Relaxed point defects in Cu2HgSnTe3S (Cm)

Each is one defect in a periodic cell, named by the atoms that it adds and removes. Nearby atoms may have rearranged, and its site needn't be the most stable one. Unless it was free, the lattice is the bulk crystal's, which may come from another functional.

One Cu vacancy (Cu11Hg6S6Sn6Te18), relaxed in r2SCAN+rVV10:
47
Lattice="-4.2021 -8.5786 5.9766 -8.6189 4.2893 -5.9575 25.6421 -8.5786 -0.0382" pbc="T T T"
Te 12.858 -4.274 -4.881
Te 0.04 -0.005 -4.832
Sn 6.52 -4.262 -3.212
Hg 10.587 -4.29 -3.212
Sn 15.117 -4.337 -3.22
Sn -6.275 0.002 -3.174
Hg -2.227 0.106 -3.11
Te 2.142 -6.473 -1.426
Te 6.424 -6.409 -1.431
Te 10.695 -6.442 -1.418
Te 14.945 -6.427 -1.411
Te 19.263 -6.442 -1.431
Te -2.164 -2.157 -1.403
Te 6.407 -2.161 -1.386
Te -6.448 -2.118 -1.376
Te 2.116 -2.148 -1.417
Te -10.856 -2.211 -1.289
Cu 8.624 -10.48 -0.076
Cu 16.996 -10.484 -0.081
Cu -0.003 -6.677 -0.018
Cu 8.556 -6.66 -0.011
Cu 17.107 -6.661 -0.042
Cu -4.282 -6.2 0.049
Cu 4.282 -6.2 -0.016
Cu 12.819 -6.222 0.039
Cu -4.302 -2.371 0.025
Cu 4.247 -2.364 0.006
Cu -0.027 -1.967 0.023
Te 12.97 -8.608 1.016
Te 4.385 -8.578 1.101
Te -8.479 -4.273 1.125
Te 0.09 -4.325 1.12
S 12.78 -12.921 1.189
S 0.003 -8.573 1.229
S 8.57 -8.585 1.199
S 17.088 -8.579 1.186
S 4.286 -4.29 1.225
S -4.284 -4.279 1.267
Hg 14.825 -12.87 2.727
Hg 10.764 -8.588 2.728
Sn 19.395 -12.886 2.77
Hg 2.123 -8.579 2.795
Sn 6.638 -8.569 2.769
Sn -1.916 -8.538 2.83
Hg -2.125 -4.39 2.87
Te 19.452 -14.93 4.608
Te 6.465 -10.697 4.561
